Relaxed structures: Pnma SrZrO3(001) on Pnma GdScO3(001)

1 cell of SrZrO3(001) on 1 of GdScO3(001), with [100] along [100]; the film is strained by −1.5% and −3.6% in the plane and +1.9% along its normal. The learned potential PET-MAD placed the film on the substrate, for up to three pairs of terminations. DFT then relaxed up to 6 Å on each side of the interface, with the rest of the substrate held and the rest of the film rigid, and the same atoms of each slab alone.

The interface (14 Gd, 84 O, 14 Sc, 14 Sr and 14 Zr atoms), relaxed in r2SCAN+rVV10:
140
Lattice="5.7402 0 0 0 7.9097 0 0 0 51.84" pbc="T T F"
O 2.095 0.186 6.715
O 2.091 3.765 6.709
O 0.332 5.931 6.969
Gd 3.09 1.98 7.44
Sc 0.225 3.996 7.485
Gd 2.606 5.934 7.489
Sc 0.225 7.867 7.491
O 5.368 1.976 7.76
O 4.079 4.5 8.554
O 4.083 7.359 8.556
O 1.089 4.39 9.242
O 1.095 7.461 9.241
O 2.531 1.977 9.51
Gd 5.375 5.927 10.022
Sc 2.909 3.97 10.183
Sc 2.911 7.892 10.184
Gd 0.374 1.979 10.297
O 3.208 5.932 10.889
O 4.622 0.579 11.227
O 4.623 3.38 11.226
O 1.757 0.512 11.841
O 1.757 3.443 11.841
O 0.299 5.932 12.202
Gd 3.228 1.977 12.782
Sc 0 0 12.882
Sc 0 3.955 12.882
Gd 2.512 5.932 12.982
O 5.441 1.977 13.562
O 3.983 4.467 13.923
O 3.983 7.398 13.923
O 1.113 4.467 14.567
O 1.113 7.398 14.567
O 2.571 1.977 14.928
Gd 5.382 5.932 15.508
Sc 2.87 0 15.608
Sc 2.87 3.955 15.608
Gd 0.358 1.977 15.707
O 3.169 5.932 16.288
O 4.627 0.512 16.648
O 4.627 3.443 16.648
O 1.757 0.512 17.292
O 1.757 3.443 17.292
O 0.299 5.932 17.653
Gd 3.228 1.977 18.234
Sc 0 0 18.333
Sc 0 3.955 18.333
Gd 2.512 5.932 18.433
O 5.441 1.977 19.013
O 3.983 4.467 19.374
O 3.983 7.398 19.374
O 1.113 4.471 20.006
O 1.113 7.393 20.006
O 2.57 1.976 20.386
Gd 5.372 5.932 20.95
Sc 2.86 3.958 21.041
Sc 2.86 7.905 21.041
Gd 0.353 1.976 21.174
O 3.157 5.931 21.73
O 4.615 0.478 22.081
O 4.615 3.473 22.081
O 1.758 0.502 22.719
O 1.759 3.45 22.719
O 0.302 5.93 23.109
Gd 3.243 1.976 23.645
Sc 0.006 -0.001 23.765
Sc 0.006 3.951 23.765
Gd 2.525 5.929 23.871
O 5.453 1.975 24.282
O 3.974 4.38 24.873
O 3.975 7.477 24.874
O 1.211 4.405 25.391
O 1.212 7.452 25.391
O 2.748 1.974 25.923
Sr 0.141 1.974 26.638
Zr 2.827 3.954 26.583
Sr 5.495 5.929 26.586
Zr 2.827 7.903 26.582
O 2.977 5.928 27.125
O 4.451 0.35 27.887
O 4.451 3.596 27.887
O 1.59 0.382 28.231
O 1.591 3.564 28.232
O 0.106 5.928 29.028
Zr 5.724 0 29.526
Sr 3.011 1.973 29.521
Zr 5.725 3.946 29.526
Sr 2.703 5.928 29.569
O 5.608 1.973 30.05
O 4.12 4.297 30.833
O 4.12 7.558 30.833
O 1.247 4.292 31.172
O 1.246 7.563 31.172
O 2.753 1.972 31.969
Sr 5.577 5.928 32.444
Sr 0.137 1.973 32.5
Zr 2.857 3.949 32.472
Zr 2.857 7.905 32.472
O 2.96 5.927 32.974
O 4.467 0.337 33.773
O 4.466 3.608 33.773
O 1.598 0.337 34.118
O 1.596 3.609 34.117
O 0.091 5.927 34.915
Sr 3.007 1.973 35.39
Zr 5.727 3.949 35.418
Sr 2.707 5.928 35.446
Zr 5.727 7.905 35.418
O 5.622 1.972 35.921
O 4.118 4.293 36.719
O 4.117 7.562 36.72
O 1.247 4.292 37.064
O 1.246 7.563 37.064
O 2.753 1.972 37.861
Sr 5.577 5.928 38.337
Sr 0.137 1.973 38.392
Zr 2.857 3.949 38.364
Zr 2.857 7.905 38.365
O 2.96 5.927 38.867
O 4.467 0.337 39.666
O 4.466 3.608 39.666
O 1.598 0.337 40.011
O 1.596 3.609 40.01
O 0.094 5.928 40.841
Zr 0.019 0.007 41.327
Sr 2.987 1.975 41.325
Zr 0.018 3.941 41.326
Sr 2.693 5.929 41.292
O 5.497 1.973 41.834
O 4.037 4.276 42.523
O 4.04 7.574 42.527
O 1.283 4.152 42.944
O 1.287 7.707 42.942
Sr 0.17 1.977 44.282
O 2.658 1.975 44.309
Zr 3.111 4.019 44.259
Zr 3.111 7.842 44.261
Sr 0.135 5.933 44.367
O 2.565 5.93 44.827
O 4.793 0.045 45.192
O 4.795 3.91 45.189

The strained slab of Pnma SrZrO3(001) alone (42 O, 14 Sr and 14 Zr atoms), relaxed in r2SCAN+rVV10:
70
Lattice="5.7402 0 0 0 7.9097 0 0 0 33.6" pbc="T T F"
O 0.907 3.985 7.032
O 0.907 7.867 7.032
O 3.153 1.971 7.392
Sr 5.566 1.971 7.869
O 3.03 5.926 7.91
Sr 5.527 5.926 7.928
Zr 2.592 0.063 7.956
Zr 2.591 3.879 7.956
O 4.404 0.176 9.294
O 4.403 3.766 9.295
O 1.66 0.346 9.686
O 1.659 3.594 9.686
O 0.241 5.925 10.366
Sr 3.025 1.971 10.918
Zr 5.7 3.963 10.897
Sr 2.739 5.925 10.885
Zr 5.7 7.887 10.897
O 5.606 1.971 11.375
O 4.135 4.322 12.221
O 4.135 7.528 12.22
O 1.249 4.29 12.552
O 1.248 7.561 12.552
O 2.755 1.97 13.349
Sr 5.579 5.925 13.825
Sr 0.139 1.97 13.88
Zr 2.859 3.947 13.852
Zr 2.859 7.903 13.853
O 2.962 5.925 14.355
O 4.469 0.334 15.153
O 4.468 3.606 15.154
O 1.599 0.335 15.498
O 1.598 3.606 15.498
O 0.093 5.925 16.296
Sr 3.009 1.97 16.771
Zr 5.729 3.947 16.799
Sr 2.709 5.925 16.826
Zr 5.729 7.902 16.799
O 5.624 1.97 17.301
O 4.12 4.291 18.1
O 4.119 7.56 18.101
O 1.249 4.29 18.445
O 1.248 7.561 18.445
O 2.755 1.97 19.242
Zr 2.859 3.947 19.745
Sr 5.579 5.925 19.717
Zr 2.859 7.903 19.745
Sr 0.139 1.97 19.773
O 2.962 5.925 20.247
O 4.469 0.334 21.046
O 4.468 3.606 21.047
O 1.599 0.335 21.391
O 1.598 3.606 21.39
O 0.096 5.926 22.221
Zr 0.021 0.004 22.707
Sr 2.989 1.972 22.706
Zr 0.02 3.938 22.707
Sr 2.695 5.927 22.673
O 5.499 1.971 23.215
O 4.039 4.273 23.904
O 4.042 7.572 23.908
O 1.285 4.149 24.325
O 1.289 7.704 24.322
Zr 3.112 4.016 25.64
Zr 3.113 7.839 25.641
Sr 0.172 1.975 25.663
O 2.66 1.973 25.69
Sr 0.137 5.931 25.748
O 2.567 5.928 26.207
O 4.795 0.043 26.573
O 4.797 3.907 26.57

The interface (14 Gd, 84 O, 14 Sc, 14 Sr and 14 Zr atoms), relaxed in r2SCAN+rVV10:
140
Lattice="5.7402 0 0 0 7.9097 0 0 0 51.84" pbc="T T F"
O 2.095 0.186 6.603
O 2.091 3.765 6.598
O 0.332 5.931 6.858
Gd 3.09 1.98 7.329
Sc 0.225 3.996 7.374
Gd 2.606 5.934 7.378
Sc 0.225 7.867 7.38
O 5.368 1.976 7.649
O 4.079 4.5 8.443
O 4.083 7.359 8.444
O 1.089 4.39 9.131
O 1.095 7.461 9.129
O 2.531 1.977 9.399
Gd 5.375 5.927 9.911
Sc 2.909 3.97 10.072
Sc 2.911 7.892 10.073
Gd 0.374 1.979 10.185
O 3.208 5.932 10.777
O 4.622 0.579 11.116
O 4.623 3.38 11.115
O 1.757 0.512 11.73
O 1.757 3.443 11.73
O 0.299 5.932 12.091
Gd 3.228 1.977 12.671
Sc 0 0 12.771
Sc 0 3.955 12.771
Gd 2.512 5.932 12.87
O 5.441 1.977 13.451
O 3.983 4.467 13.812
O 3.983 7.398 13.812
O 1.113 4.467 14.456
O 1.113 7.398 14.456
O 2.571 1.977 14.816
Gd 5.382 5.932 15.397
Sc 2.87 0 15.496
Sc 2.87 3.955 15.496
Gd 0.358 1.977 15.596
O 3.169 5.932 16.177
O 4.627 0.512 16.537
O 4.627 3.443 16.537
O 1.757 0.512 17.181
O 1.757 3.443 17.181
O 0.299 5.932 17.542
Gd 3.228 1.977 18.123
Sc 0 0 18.222
Sc 0 3.955 18.222
Gd 2.512 5.932 18.322
O 5.441 1.977 18.902
O 3.983 4.467 19.263
O 3.983 7.398 19.263
O 1.132 4.501 19.846
O 1.083 7.429 19.928
O 2.556 1.956 20.27
Gd 5.387 5.903 20.831
Sc 2.858 0.011 20.923
Sc 2.813 3.93 20.916
Gd 0.299 1.89 21.1
O 3.143 5.918 21.468
O 4.558 3.377 21.981
O 4.56 0.388 22.18
O 1.524 3.348 22.518
O 1.721 0.471 22.643
O 0.308 5.862 22.979
Gd 3.109 2.117 23.564
Gd 2.79 6.099 23.637
Sc 5.605 4.012 23.709
Sc 0.074 7.838 23.796
O 3.628 4.242 24.334
O 5.222 1.876 24.582
O 4.432 6.923 25.06
O 1.512 7.001 25.208
O 2.127 2.081 25.567
O 0.359 4.335 25.82
Zr 0.31 2.277 26.493
Zr 0.131 6.292 26.545
Sr 3.142 0.276 26.708
Sr 2.947 4.232 26.655
O 0.052 0.38 27.143
O 4.404 2.681 27.874
O 4.362 5.908 27.922
O 1.499 5.964 28.112
O 1.478 2.701 28.222
O 2.956 0.352 29.101
Zr 3.086 2.344 29.512
Sr 0.073 4.307 29.488
Zr 3.065 6.275 29.543
Sr 0.34 0.384 29.564
O 3.145 4.311 30.042
O 4.673 2.004 30.83
O 4.672 6.626 30.823
O 1.805 1.993 31.165
O 1.805 6.631 31.165
O 0.299 4.311 31.962
Sr 3.215 0.357 32.438
Zr 0.194 2.334 32.465
Sr 2.915 4.312 32.493
Zr 0.194 6.288 32.465
O 0.092 0.356 32.967
O 4.324 2.676 33.766
O 4.326 5.947 33.767
O 1.454 2.676 34.111
O 1.455 5.947 34.11
O 2.961 0.356 34.909
Sr 0.345 0.357 35.439
Zr 3.064 2.334 35.411
Sr 0.044 4.312 35.384
Zr 3.065 6.288 35.412
O 3.17 4.311 35.914
O 4.675 1.991 36.713
O 4.674 6.632 36.712
O 1.805 1.993 37.057
O 1.805 6.631 37.057
O 0.299 4.311 37.854
Sr 3.215 0.357 38.33
Zr 0.194 2.334 38.358
Sr 2.915 4.312 38.385
Zr 0.194 6.288 38.357
O 0.092 0.356 38.86
O 4.324 2.676 39.659
O 4.326 5.947 39.659
O 1.454 2.676 40.004
O 1.455 5.947 40.003
O 3.038 0.362 40.791
Sr 0.272 0.32 41.286
Zr 3.017 2.328 41.316
Sr 0.076 4.316 41.34
Zr 3.092 6.294 41.302
O 3.138 4.311 41.785
O 4.772 2.071 42.491
O 1.596 6.7 42.692
O 4.529 6.544 42.806
O 1.835 2.036 43.023
O 0.271 4.308 44.098
Zr 5.719 2.268 44.224
Sr 3.051 4.29 44.236
Zr 0.511 6.349 44.29
Sr 3.17 0.314 44.371
O 0.087 0.328 44.826
O 4.058 2.432 45.218
O 2.156 6.22 45.316

The strained slab of Pnma SrZrO3(001) alone (42 O, 14 Sr and 14 Zr atoms), relaxed in r2SCAN+rVV10:
70
Lattice="5.7402 0 0 0 7.9097 0 0 0 33.6" pbc="T T F"
O 2.122 2.273 6.966
O 2.122 6.3 6.965
O 5.616 4.286 7.325
O 0 0.332 7.845
Sr 3.203 4.287 7.802
Sr 3.242 0.332 7.862
Zr 0.437 2.378 7.889
Zr 0.438 6.194 7.889
O 4.365 2.49 9.228
O 4.367 6.083 9.229
O 1.369 2.661 9.62
O 1.37 5.909 9.619
O 2.788 0.331 10.299
Sr 0.288 0.331 10.816
Zr 3.068 2.293 10.831
Zr 3.068 6.279 10.831
Sr 0.003 4.286 10.852
O 3.165 4.286 11.309
O 4.634 1.933 12.154
O 4.634 6.638 12.154
O 1.781 1.966 12.486
O 1.78 6.605 12.486
O 0.274 4.285 13.283
Sr 3.191 0.331 13.759
Zr 0.17 2.308 13.787
Sr 2.89 4.285 13.814
Zr 0.17 6.262 13.786
O 0.067 0.33 14.288
O 4.3 2.649 15.087
O 4.301 5.921 15.088
O 1.429 2.65 15.432
O 1.431 5.921 15.432
O 2.936 0.33 16.23
Zr 3.04 2.307 16.733
Sr 0.02 4.285 16.705
Zr 3.04 6.262 16.733
Sr 0.32 0.331 16.76
O 3.145 4.285 17.235
O 4.65 1.965 18.034
O 4.649 6.606 18.034
O 1.781 1.966 18.378
O 1.78 6.605 18.379
O 0.274 4.285 19.176
Sr 3.191 0.331 19.651
Zr 0.17 2.308 19.679
Sr 2.89 4.285 19.707
Zr 0.17 6.262 19.679
O 0.067 0.33 20.181
O 4.3 2.649 20.98
O 4.301 5.921 20.98
O 1.429 2.65 21.325
O 1.431 5.921 21.324
O 3.014 0.336 22.112
Sr 0.247 0.293 22.607
Zr 2.993 2.302 22.637
Zr 3.068 6.268 22.624
Sr 0.051 4.29 22.661
O 3.114 4.284 23.107
O 4.748 2.045 23.812
O 1.572 6.673 24.013
O 4.505 6.518 24.127
O 1.811 2.01 24.344
O 0.246 4.282 25.419
Zr 5.694 2.242 25.545
Sr 3.026 4.264 25.557
Zr 0.486 6.323 25.611
Sr 3.145 0.288 25.693
O 0.062 0.302 26.148
O 4.034 2.406 26.539
O 2.131 6.193 26.638
